Relaxed structures: amorphous SiO2/HfO2 with an oxide layer of 75% P and 25% B

Each slab has the added oxide between SiO2 below and HfO2 above. Learned potentials melted, quenched and relaxed it. DFT then relaxed only its middle, for up to 12 steps.

A slab (B2Hf24O114P6Si24), relaxed in r2SCAN:
170
Lattice="10.5 0 0 0 10.5 0 0 0 30" pbc="T T F"
O 4.412 6.795 5.251
O 7.144 5.593 5.352
O 6.762 8.245 5.391
O 9.366 8.758 5.399
O 7.743 0.365 5.585
O 1.712 7.989 5.581
O 9.973 4.476 5.833
O 1.966 5.513 5.787
Si 6.051 6.814 5.766
Si 2.872 6.86 5.972
Si 7.913 9.271 5.98
O 7.751 3.126 6.13
Si 8.308 4.665 6.156
Si 0.274 8.526 6.219
O 5.55 1.588 6.261
Si 7.18 1.645 6.46
Si 0.908 4.649 6.693
O 0.64 10.018 6.71
O 3.124 0.401 6.811
O 1.903 3.441 7.216
Si 4.538 0.977 7.379
O 5.881 6.712 7.378
O 10.245 7.582 7.419
O 3.268 7.054 7.549
O 8.402 5.485 7.553
O 7.734 9.245 7.628
Si 1.796 0.036 7.681
O 4.245 4.676 7.754
O 7.498 1.3 8.038
O 0.429 5.288 8.125
Si 4.544 6.226 8.136
Si 3.195 3.532 8.228
Si 9.655 6.299 8.204
O 5.365 10.351 8.229
O 4.045 2.17 8.336
O 1.057 1.199 8.576
Si 6.973 10.341 8.587
O 2.264 9.379 8.727
O 2.432 3.493 9.644
O 4.82 6.184 9.709
Si 1.338 2.275 9.772
O 9.536 6.082 9.823
O 10.481 3.157 9.991
O 7.013 10.261 10.183
Si 2.067 10.002 10.367
Si 10.087 4.673 10.555
O 2.017 1.132 10.713
O 0.676 9.451 11.002
O 8.606 4.252 11.176
Si 4.555 5.923 11.284
O 3.256 9.585 11.361
O 9.05 0.316 11.515
O 0.843 5.094 11.493
Si 7.463 0.464 11.583
O 7.247 2.126 11.602
O 3.614 4.654 11.624
O 3.775 7.203 11.741
O 5.992 5.89 12.041
P 8.237 3.171 12.247
Si 10.318 10.137 12.216
Si 2.154 4.614 12.388
Si 3.539 8.536 12.556
O 8.48 6.519 12.807
O 6.699 10.344 12.838
O 9.394 2.6 12.916
O 1.873 3.102 12.885
O 0.632 0.686 13.113
O 9.671 8.949 13.087
O 7.36 4.031 13.24
Si 7.133 5.667 13.15
O 4.805 9.015 13.383
O 2.326 5.734 13.544
O 2.247 8.162 13.497
B 1.674 6.922 13.691
Si 9.457 7.505 13.676
B 5.809 9.864 13.811
Si 1.122 2.052 13.881
O 0.348 6.815 13.997
O 6.774 6.084 14.72
O 2.238 1.381 14.91
O 0.24 2.884 14.951
O 8.643 7.661 15.076
O 5.912 10.165 15.127
P 7.879 6.476 15.745
O 8.906 5.353 15.91
O 8.167 2.639 16.332
O 4.008 5.97 16.355
P 2.156 1.192 16.459
Hf 9.858 3.662 16.5
O 0.801 0.252 16.643
O 3.329 0.265 16.721
O 7.309 6.977 17.02
Hf 5.218 10.102 17.015
O 5.915 1.81 17.237
O 6.517 4.377 17.241
O 1.959 2.414 17.264
P 6.978 2.921 17.279
O 4.582 8.259 17.296
O 9.581 9.102 17.28
P 3.972 6.822 17.538
P 0.165 9.986 17.875
O 6.881 9.886 18.136
O 2.583 6.988 18.215
O 10.213 3.736 18.385
Hf 8.036 8.351 18.454
O 1.248 9.207 18.591
O 7.537 2.817 18.734
O 4.876 6.316 18.784
O 10.013 0.469 18.856
O 4.61 0.195 19.076
O 9.915 7.051 19.088
Hf 6.61 4.922 19.35
O 5.109 3.44 19.482
Hf 6.043 1.558 19.559
O 7.196 6.843 19.668
Hf 1.303 7.493 19.768
O 1.928 3.255 20.285
Hf 10.442 3.603 20.357
O 8.349 4.75 20.387
O 8.399 8.832 20.355
O 2.948 8.485 20.573
O 7.581 1.046 20.68
O 2.904 5.748 20.683
Hf 4.448 6.991 20.724
Hf 9.247 0.12 20.785
Hf 3.657 3.842 20.833
Hf 8.971 6.708 20.806
Hf 3.966 10.159 20.862
O 4.878 1.623 21.244
O 10.429 1.764 21.248
O 5.467 5.275 21.222
O 0.207 5.463 21.175
O 5.362 8.837 21.248
O 0.265 8.532 21.25
O 4.143 3.495 22.905
O 9.397 3.493 22.881
O 4.142 6.994 22.904
O 9.395 6.992 22.881
O 4.142 10.493 22.904
O 9.395 10.492 22.881
O 1.425 3.486 23.09
O 6.67 3.496 23.088
O 1.423 6.988 23.087
O 6.669 6.993 23.089
O 1.424 10.489 23.09
O 6.667 10.494 23.091
Hf 0.31 1.738 23.369
Hf 5.554 1.745 23.386
Hf 0.31 5.238 23.366
Hf 5.554 5.244 23.387
Hf 0.309 8.739 23.366
Hf 5.554 8.742 23.386
Hf 2.89 3.487 24.488
Hf 8.147 3.493 24.468
Hf 2.889 6.988 24.485
Hf 8.147 6.992 24.468
Hf 2.89 10.488 24.488
Hf 8.146 10.492 24.468
O 9.437 1.742 24.836
O 9.44 5.239 24.837
O 9.439 8.743 24.835
O 1.741 1.737 24.909
O 4.185 1.741 24.86
O 6.999 1.746 24.903
O 1.742 5.238 24.904
O 4.185 5.241 24.862
O 7 5.245 24.904
O 1.742 8.737 24.904
O 4.185 8.739 24.861
O 7 8.742 24.903

A slab (B2Hf24O114P6Si24), relaxed in r2SCAN:
170
Lattice="10.5 0 0 0 10.5 0 0 0 30" pbc="T T F"
O 4.008 6.889 5.276
O 0.987 2.714 5.413
O 1.86 5.415 5.402
O 1.375 8.033 5.459
O 0.278 0.039 5.606
O 5.607 4.732 5.646
O 6.736 7.254 5.66
O 9.162 8.438 5.814
Si 2.464 6.873 5.872
O 5.872 1.86 5.997
Si 0.933 4.253 6.035
Si 5.41 6.345 5.97
O 9.908 4.815 6.141
Si 0.179 8.973 6.112
Si 1.073 1.298 6.265
O 6.916 9.828 6.259
O 2.594 0.757 6.486
Si 6.163 3.413 6.463
O 7.766 3.491 6.482
Si 7.649 8.38 6.451
Si 6.219 0.589 6.994
Si 8.824 4.387 7.281
O 2.664 7.051 7.492
O 1.383 4.031 7.564
O 5.21 6.527 7.568
O 4.829 0.07 7.69
O 0.377 8.959 7.711
O 0.527 1.597 7.795
Si 3.307 0.58 7.941
O 5.564 3.476 7.964
O 8.032 5.595 7.961
O 7.292 1.156 8.106
O 7.77 8.082 8.062
Si 3.836 6.4 8.419
Si 0.557 3.048 8.543
O 9.531 3.603 8.521
O 3.46 4.846 8.542
O 3.392 2.081 8.564
Si 4.21 3.451 8.827
O 2.446 10.055 8.904
Si 8.017 6.798 9.018
Si 1.099 9.149 9.136
Si 7.456 1.625 9.69
O 9.4 6.777 9.851
O 4.123 6.984 9.886
O 1.355 7.691 9.853
O 1.237 3.182 9.984
O 6.777 6.625 10.019
O 0.008 9.849 10.113
O 8.99 1.527 10.278
O 7.003 3.083 10.341
O 6.445 0.584 10.426
O 4.399 3.39 10.402
Si 0.223 6.956 10.788
Si 5.46 7.145 10.779
O 5.57 8.712 11.079
O 0.755 5.495 11.316
Si 1.133 3.902 11.44
O 8.119 9.422 11.47
Si 9.746 9.529 11.521
Si 6.58 9.879 11.479
Si 9.407 1.812 11.859
Si 4.019 2.959 11.88
Si 6.939 3.348 11.978
O 10.336 8.059 11.951
O 10.458 3.024 12.141
O 5.324 6.245 12.142
O 3.852 1.323 12.16
O 2.576 3.661 12.202
O 9.993 0.388 12.415
O 7.401 4.862 12.367
O 8.005 2.254 12.558
O 5.438 3.23 12.622
O 5.911 10.492 12.873
P 6.612 6.052 13.09
O 7.421 7.268 13.14
P 4.511 0.496 13.324
O 3.562 9.886 13.751
O 6.054 5.523 14.418
O 4.65 1.323 14.602
O 7.282 3.251 14.931
O 9.659 2.872 15.709
Hf 3.367 0.104 15.771
O 1.569 0.712 15.855
P 8.15 2.548 15.984
O 8.08 1.014 16.054
Hf 6.502 4.733 16.221
O 3.693 8.691 16.368
O 7.932 8.499 16.472
O 2.356 3.349 16.653
O 8.126 5.966 16.67
Hf 0.654 2.225 16.812
O 4.788 3.879 16.841
O 5.945 6.843 17.078
O 3.92 1.496 17.223
P 7.441 7.231 17.181
O 7.656 3.26 17.257
P 3.659 3.017 17.396
Hf 8.702 10.125 17.491
P 3.349 8.272 17.825
O 10.193 0.869 18.011
O 1.875 8.631 17.96
O 0.015 6.22 18.281
O 3.608 6.838 18.364
O 0.33 3.151 18.584
O 7.518 7.555 18.709
O 4.367 9.07 18.683
O 7.429 0.237 18.759
O 3.48 3.287 18.91
O 9.666 8.919 18.888
Hf 0.704 7.662 19.383
Hf 5.502 7.509 19.497
B 6.345 0.099 19.625
Hf 10.323 4.763 19.575
O 5.497 5.39 19.63
O 8.343 4.788 19.7
O 5.474 1.102 19.786
O 1.829 1.267 20.071
Hf 10.448 1.526 20.071
O 1.613 5.643 20.227
O 6.391 9.39 20.308
Hf 3.514 5.222 20.43
Hf 3.702 1.665 20.489
O 1.997 8.639 20.629
Hf 8.429 8.656 20.57
Hf 7.016 5.17 20.946
O 6.994 7.074 21.047
O 9.799 7.187 20.959
O 9.553 10.422 21.039
O 10.093 3.229 21.071
O 4.256 6.988 21.104
O 4.322 3.483 21.192
O 3.788 10.193 21.204
B 2.924 9.14 21.39
O 3.124 1.673 22.743
O 8.374 1.677 22.732
O 3.124 5.173 22.743
O 8.378 5.178 22.729
O 3.12 8.68 22.744
O 8.374 8.687 22.729
O 0.406 1.678 22.935
O 5.652 1.675 22.937
O 0.406 5.175 22.931
O 5.652 5.178 22.93
O 0.403 8.679 22.936
O 5.65 8.678 22.93
Hf 4.538 3.425 23.224
Hf 9.791 3.425 23.214
Hf 4.537 6.927 23.224
Hf 9.793 6.927 23.212
Hf 4.535 10.426 23.227
Hf 9.789 10.429 23.217
Hf 1.875 1.674 24.329
Hf 7.129 1.675 24.32
Hf 1.874 5.172 24.327
Hf 7.128 5.178 24.314
Hf 1.873 8.676 24.33
Hf 7.127 8.678 24.316
O 3.172 3.422 24.7
O 5.982 3.43 24.745
O 8.422 3.428 24.685
O 0.73 6.924 24.745
O 3.172 6.925 24.7
O 5.983 6.928 24.743
O 8.425 6.93 24.682
O 3.171 10.425 24.705
O 5.981 10.424 24.748
O 8.423 10.429 24.692
O 0.727 3.427 24.75
O 0.728 10.427 24.75

A slab (B2Hf24O114P6Si24), relaxed in r2SCAN:
170
Lattice="10.5 0 0 0 10.5 0 0 0 30" pbc="T T F"
O 7.545 0.778 5.229
O 10.329 0.141 5.345
O 1.851 8.677 5.457
O 4.796 1.503 5.573
O 2.276 0.732 5.723
O 6.737 3.185 5.741
O 2.401 5.958 5.675
Si 8.825 0.057 5.957
Si 6.364 1.635 5.986
O 4.416 7.71 5.958
O 8.548 8.969 5.952
Si 2.773 7.508 6.11
Si 1.202 10.078 6.05
O 2.776 3.269 6.233
O 6.147 5.694 6.153
Si 3.366 1.736 6.34
Si 2.027 4.667 6.643
O 0.393 4.509 6.689
Si 6.69 4.343 6.853
O 9.346 6.672 6.894
Si 5.548 6.995 6.914
Si 8.456 7.984 7.218
O 8.212 4.478 7.396
O 6.854 7.806 7.426
O 8.913 0.657 7.49
Si 9.656 5.201 7.505
O 6.475 1.238 7.568
O 0.888 9.844 7.641
O 2.497 7.604 7.71
O 3.584 1.217 7.855
O 5.593 3.934 7.996
O 2.55 5.073 8.131
O 4.798 6.534 8.275
O 9.142 8.653 8.523
Si 7.773 1.135 8.552
Si 3.217 6.475 8.621
Si 0.05 9.358 8.943
O 10.115 5.268 9.052
O 8.234 2.533 9.231
Si 3.937 1.049 9.399
Si 5.297 3.678 9.571
O 7.425 0.193 9.824
O 5.143 2.069 9.796
O 0.842 8.272 9.86
O 10.276 0.088 9.986
O 4.396 10.084 9.962
O 2.568 1.414 10.194
O 3.918 4.222 10.191
O 3.076 6.807 10.159
O 6.598 4.305 10.326
Si 7.85 3.313 10.616
Si 10.361 5.03 10.63
O 1.349 4.457 10.928
O 9.178 4.043 11.164
Si 7.324 0.621 11.4
O 10.213 6.441 11.4
Si 0.571 7.806 11.406
Si 2.881 4.261 11.455
Si 10.216 0.028 11.622
O 7.2 2.226 11.627
Si 4.6 9.792 11.57
Si 3.315 7.047 11.741
Si 2.434 1.368 11.815
O 4.451 8.205 11.916
O 6.089 10.283 12.024
O 8.742 0.403 12.149
O 10.314 9.009 12.136
O 0.904 0.982 12.202
O 3.481 0.22 12.335
O 2.866 2.866 12.307
O 3.444 5.528 12.327
O 1.925 7.652 12.262
O 8.856 8.05 14.688
O 7.516 10.286 14.738
O 4.067 6.971 14.806
O 6.3 8.148 14.84
P 7.71 8.8 15.133
B 8.026 1.024 15.157
O 7.015 2.013 15.293
O 9.271 1.249 15.554
P 5.103 7.478 15.677
O 4.633 8.828 16.497
O 5.727 6.572 16.744
B 9.537 1.901 16.846
P 6.961 2.555 16.763
O 0.284 2.809 16.802
O 7.599 8.912 16.779
O 6.161 3.817 16.953
O 8.407 2.852 17.176
O 10.156 5.288 17.218
O 6.373 1.362 17.556
P 0.535 4.09 17.598
O 9.573 0.922 17.85
O 2.003 4.474 17.81
P 3.809 8.935 17.825
O 9.706 7.869 17.931
O 3.08 10.259 17.867
P 8.298 8.326 18.026
O 2.992 7.696 18.059
Hf 6.051 5.361 18.389
O 7.542 7.135 18.688
O 4.903 9.148 18.985
O 10.489 3.927 19.099
O 4.445 4.234 19.061
O 8.041 9.472 19.09
Hf 9.574 5.891 19.154
Hf 6.244 0.429 19.337
O 7.78 4.71 19.304
Hf 2.911 5.838 19.29
O 1.073 1.67 19.431
O 0.979 6.465 19.546
O 4.829 6.579 19.463
O 0.947 9.664 19.622
Hf 9.85 0.57 19.721
Hf 2.633 0.508 19.811
O 4.63 1.421 19.834
O 7.655 1.571 20.013
O 9.508 7.244 20.74
Hf 4.326 3.226 20.806
Hf 0.95 8.123 20.835
Hf 0.924 3.156 20.858
Hf 8.094 3.365 20.858
O 2.831 7.223 20.929
Hf 4.661 8.11 20.899
O 2.673 4.558 21.032
Hf 7.874 8.345 20.996
O 2.665 2.048 21.227
O 9.778 2.045 21.154
O 6.224 9.796 21.165
O 6.181 3.964 21.317
O 9.719 4.607 21.3
O 2.925 9.726 21.295
O 6.346 7.198 21.39
O 9.537 9.736 21.354
O 0.966 3.355 22.971
O 4.467 3.354 22.968
O 7.969 3.356 22.966
O 0.959 8.606 22.963
O 4.468 8.604 22.963
O 7.978 8.606 22.963
O 0.966 0.633 23.157
O 4.467 0.63 23.159
O 7.969 0.633 23.154
O 0.964 5.881 23.159
O 4.465 5.879 23.16
O 7.966 5.882 23.155
Hf 6.217 4.766 23.45
Hf 2.714 10.019 23.446
Hf 6.219 10.017 23.445
Hf 9.717 10.014 23.448
Hf 2.713 4.765 23.453
Hf 9.714 4.764 23.451
Hf 4.467 2.102 24.55
Hf 7.969 2.1 24.548
Hf 0.963 7.353 24.547
Hf 4.466 7.352 24.547
Hf 7.968 7.352 24.546
Hf 0.966 2.099 24.552
O 2.716 3.395 24.926
O 6.218 3.394 24.921
O 9.712 3.392 24.924
O 2.712 8.645 24.914
O 6.219 8.645 24.915
O 9.717 8.644 24.926
O 9.716 0.949 24.976
O 2.716 0.953 24.974
O 6.218 0.952 24.973
O 2.715 6.206 24.975
O 6.217 6.204 24.973
O 9.713 6.2 24.975

A slab (B2Hf24O114P6Si24), relaxed in r2SCAN:
170
Lattice="10.5 0 0 0 10.5 0 0 0 30" pbc="T T F"
O 3.939 5.173 5.308
O 6.318 6.711 5.285
O 1.421 1.264 5.539
O 8.316 8.392 5.463
O 9.181 1.003 5.605
O 1.202 4.577 5.603
O 3.978 0.631 5.74
O 0.269 9.429 5.739
O 8.992 4.563 5.801
O 10.44 6.802 5.811
O 5.67 9.144 5.771
O 6.534 1.057 5.964
Si 5.37 5.598 5.976
Si 6.825 8.054 6.046
Si 0.126 0.5 6.122
O 6.305 4.277 6.133
Si 2.709 4.539 6.196
Si 9.786 8.22 6.17
Si 10.389 5.257 6.284
Si 5.329 0.082 6.414
Si 2.78 1.459 6.408
O 3.137 3.019 6.493
Si 7.97 1.132 6.686
Si 7.769 4.099 6.791
O 8.038 2.604 7.322
O 4.993 6.322 7.377
O 2.613 5.385 7.58
O 0.086 0.824 7.735
O 7.034 8.044 7.675
O 9.595 8.329 7.785
O 8.042 10.459 7.798
O 2.591 0.856 7.909
O 10.423 5.112 7.918
O 5.168 0.045 8.037
O 7.86 4.992 8.141
Si 3.793 6.082 8.42
Si 8.206 8.943 8.364
Si 1.27 0.757 8.836
Si 9.235 4.966 9.01
O 3.328 7.434 9.157
O 4.369 5.024 9.486
Si 5.151 0.236 9.667
O 1.269 9.916 9.716
O 1.093 2.047 9.777
O 9.461 3.592 9.816
O 8.22 8.86 9.931
O 6.65 0.573 10.167
O 4.33 1.515 10.322
O 9.086 5.988 10.266
O 9.2 1.141 10.433
O 4.653 9.347 10.36
Si 10.207 2.404 10.541
Si 3.761 8.009 10.623
Si 5.047 5.292 10.923
O 6.645 5.349 10.896
Si 7.838 0.794 11.21
Si 1.169 9.373 11.248
O 4.507 6.773 11.398
Si 8.031 5.889 11.537
O 2.447 8.413 11.473
O 10.304 8.561 11.501
Si 8.693 8.67 11.473
Si 4.23 2.382 11.712
O 4.64 3.942 11.724
O 7.878 7.421 12.027
O 0.139 2.584 12.092
O 7.503 2.04 12.223
O 2.733 2.301 12.235
O 8.12 10.024 12.164
O 1.209 0.134 12.255
Si 1.344 1.677 12.693
O 5.168 1.683 12.886
O 8.392 5.056 12.852
P 6.575 1.992 13.499
O 6.636 3.323 14.18
O 9.087 8.551 14.222
O 1.351 1.74 14.305
O 6.958 0.825 14.371
Hf 8.121 4.734 14.796
O 9.481 3.362 14.996
O 9.757 0.637 15.169
O 9.224 6.34 15.352
O 0.814 7.762 15.402
P 9.788 7.76 15.362
Hf 8.111 9.957 15.438
P 0.642 1.121 15.54
O 1.528 0.04 16.085
O 6.374 8.986 16.102
B 9.994 3.271 16.254
O 6.784 5.072 16.336
O 0.495 2.313 16.523
O 9.341 8.632 16.573
O 9.544 4.072 17.22
O 4.638 6.097 17.238
Hf 1.519 8.764 17.18
O 4.97 0.244 17.336
O 7.522 0.184 17.322
P 6.211 9.864 17.365
P 5.819 5.184 17.509
O 3.361 8.462 17.608
O 5.408 3.776 18
O 0.535 7.484 18.427
O 6.068 8.984 18.681
O 1.521 10.058 18.732
O 2.956 1.964 18.836
O 6.46 5.912 18.755
Hf 3.713 0.098 19.004
Hf 4.454 7.298 19.04
O 1.401 4.615 19.134
O 10.164 2.109 19.218
Hf 9.988 4.166 19.166
O 8.954 8.597 19.326
O 9.257 6.078 19.452
P 9.943 7.462 19.518
Hf 4.66 2.958 19.707
O 3.323 5.873 19.73
B 2.517 4.806 19.886
O 5.156 1.105 20.015
O 3.413 8.744 20.099
O 8.194 3.756 20.226
Hf 1.511 2.101 20.422
Hf 7.282 8.826 20.597
Hf 1.584 9.373 20.647
O 7.821 0.255 20.73
O 2.934 3.715 20.665
Hf 7.185 5.551 20.691
Hf 8.893 1.844 20.795
O 5.662 7.362 20.794
O 0.264 7.658 20.842
O 2.692 0.511 20.913
O 5.64 4.104 21.012
O 0.119 0.496 21.112
O 0.103 3.517 21.139
O 8.115 7.231 21.311
O 1.494 2.105 22.706
O 6.745 2.106 22.708
O 1.495 5.615 22.704
O 6.745 5.611 22.708
O 1.497 9.113 22.705
O 6.746 9.112 22.708
O 4.218 2.115 22.902
O 9.467 2.116 22.902
O 4.218 5.615 22.903
O 9.466 5.615 22.9
O 4.218 9.114 22.901
O 9.469 9.114 22.901
Hf 0.083 0.365 23.189
Hf 5.333 0.365 23.191
Hf 0.081 3.866 23.191
Hf 5.332 3.865 23.195
Hf 0.083 7.365 23.189
Hf 5.333 7.366 23.192
Hf 2.747 2.112 24.291
Hf 7.998 2.112 24.292
Hf 2.746 5.614 24.29
Hf 7.998 5.614 24.293
Hf 2.747 9.113 24.29
Hf 7.999 9.113 24.292
O 1.454 0.364 24.662
O 3.895 0.364 24.715
O 6.705 0.365 24.664
O 9.146 0.364 24.715
O 1.455 3.866 24.66
O 3.895 3.864 24.718
O 6.704 3.864 24.666
O 9.146 3.866 24.718
O 1.454 7.366 24.662
O 3.895 7.364 24.716
O 6.704 7.368 24.664
O 9.146 7.362 24.716

A slab (B2Hf24O114P6Si24), relaxed in r2SCAN:
170
Lattice="10.5 0 0 0 10.5 0 0 0 30" pbc="T T F"
O 1.486 5.811 5.303
O 1.448 0.438 5.597
O 2.027 2.975 5.559
O 0.643 8.482 5.659
O 9.312 0.175 5.978
O 3.98 1.221 5.974
Si 1.259 4.335 6.016
O 6.756 0.891 6.14
O 10.128 4.132 6.056
Si 1.515 7.2 6.212
O 5.111 9.277 6.22
Si 0.287 9.986 6.219
Si 2.407 1.551 6.293
O 3.102 7.544 6.426
Si 5.26 0.381 6.545
Si 8.188 0.898 6.952
Si 4.492 8.036 7.104
O 7.865 5.227 7.232
O 8.543 2.497 7.278
Si 9.067 4.085 7.311
O 5.612 6.841 7.299
O 1.867 4.511 7.519
O 0.76 6.857 7.618
O 0.387 9.993 7.842
O 2.063 1.444 7.923
O 5.217 0.581 8.145
Si 6.961 6.324 8.098
O 8.077 10.421 8.297
Si 0.943 5.465 8.439
O 7.754 7.709 8.531
O 10.018 4.666 8.562
O 4.125 8.691 8.56
Si 0.948 0.635 8.843
Si 7.765 9.165 9.269
Si 4.861 9.972 9.254
O 6.553 5.451 9.427
O 10.307 1.675 9.473
O 6.285 9.414 9.834
O 8.194 3.387 9.873
O 1.525 5.722 9.919
O 1.664 10.471 10.075
Si 6.95 4.267 10.469
O 8.882 9.14 10.453
Si 9.318 2.41 10.558
O 4.155 10.345 10.62
O 5.662 3.318 10.785
O 3.086 2.109 10.959
Si 2.788 0.512 11.098
O 8.387 1.397 11.393
Si 1.078 6.264 11.37
O 9.96 6.181 11.481
O 1.792 7.711 11.603
Si 4.418 2.777 11.7
O 10.189 3.206 11.731
O 7.549 4.95 11.834
Si 8.868 8.867 12.056
O 7.996 7.527 12.308
O 3.848 4.106 12.428
Si 8.597 6.053 12.361
O 2.204 10.321 12.44
O 1.561 5.365 12.602
Si 1.484 8.882 12.685
O 10.374 8.902 12.686
O 4.77 1.653 12.774
O 8.082 9.932 12.928
Si 8.327 1.005 12.981
Si 0.054 2.777 13.278
Si 2.518 4.303 13.287
O 9.855 1.352 13.527
O 1.655 2.931 13.49
O 7.183 1.657 13.854
O 8.901 5.802 13.961
O 2.168 8.468 14.145
O 9.952 3.709 14.503
O 5.988 9.594 14.54
Hf 5.364 1.03 14.553
O 2.968 4.978 14.704
O 3.512 0.006 14.961
P 8.95 4.737 15.087
P 2.529 9.43 15.339
O 4.551 3.112 15.413
O 7.605 4.142 15.368
O 1.07 10.093 15.534
O 6.98 7.445 15.621
P 6.757 8.975 15.716
P 3.676 4.313 15.917
O 8.059 9.757 15.936
O 6.283 1.455 16.338
O 9.604 5.377 16.319
O 4.754 5.282 16.472
O 2.877 8.66 16.582
O 9.934 1.021 16.8
O 1.865 1.5 16.824
P 0.815 0.411 16.88
Hf 6.205 3.495 16.882
O 2.616 3.883 16.88
O 5.905 9.064 16.999
Hf 7.99 0.842 17.285
Hf 6.057 6.964 17.457
B 9.707 5.516 17.752
O 6.941 5.108 17.917
O 7.684 2.699 18.029
O 1.015 9.965 18.036
O 4.749 3.125 18.313
O 9.832 6.74 18.267
Hf 2.767 2.323 18.415
O 9.725 4.378 18.538
O 2.309 6.638 18.487
O 3.635 0.397 18.725
O 4.539 7.613 18.676
Hf 2.665 8.834 18.793
O 7.806 10.411 18.95
O 7.06 7.497 19.061
O 2.731 4.289 19.414
O 1.145 2.287 19.523
Hf 7.686 4.131 19.684
P 2.376 5.761 19.686
O 1.204 8.378 20.026
B 7.67 9.566 19.988
Hf 10.015 7.401 20.171
Hf 4.889 0.511 20.296
O 6.271 2.679 20.334
Hf 0.093 3.704 20.301
Hf 4.748 3.912 20.282
O 6.071 5.422 20.377
O 1.02 5.695 20.445
Hf 5.545 7.521 20.37
O 8.925 2.749 20.617
O 8.743 8.991 20.634
O 3.843 9.233 20.648
O 6.394 9.494 20.562
O 3.687 2.144 20.721
O 8.882 5.615 20.733
O 3.543 6.061 20.698
O 4.85 0.493 22.397
O 10.097 0.502 22.385
O 4.854 3.995 22.395
O 10.099 4 22.389
O 4.854 7.488 22.4
O 10.101 7.497 22.39
O 2.323 0.488 22.581
O 7.57 0.503 22.589
O 2.324 3.988 22.583
O 7.572 4.005 22.594
O 2.328 7.487 22.588
O 7.572 7.5 22.592
Hf 3.44 2.24 22.875
Hf 8.685 2.252 22.874
Hf 3.442 5.736 22.878
Hf 8.687 5.752 22.878
Hf 3.44 9.239 22.88
Hf 8.685 9.252 22.872
Hf 0.85 0.49 23.969
Hf 6.101 0.498 23.983
Hf 0.851 3.988 23.973
Hf 6.101 3.998 23.985
Hf 0.852 7.489 23.974
Hf 6.103 7.495 23.987
O 10.058 2.248 24.345
O 10.054 9.252 24.343
O 1.999 2.237 24.396
O 4.807 2.248 24.352
O 7.25 2.249 24.405
O 1.996 5.735 24.397
O 4.804 5.74 24.36
O 10.056 5.746 24.351
O 7.249 5.752 24.411
O 1.995 9.238 24.397
O 4.804 9.245 24.358
O 7.247 9.249 24.402
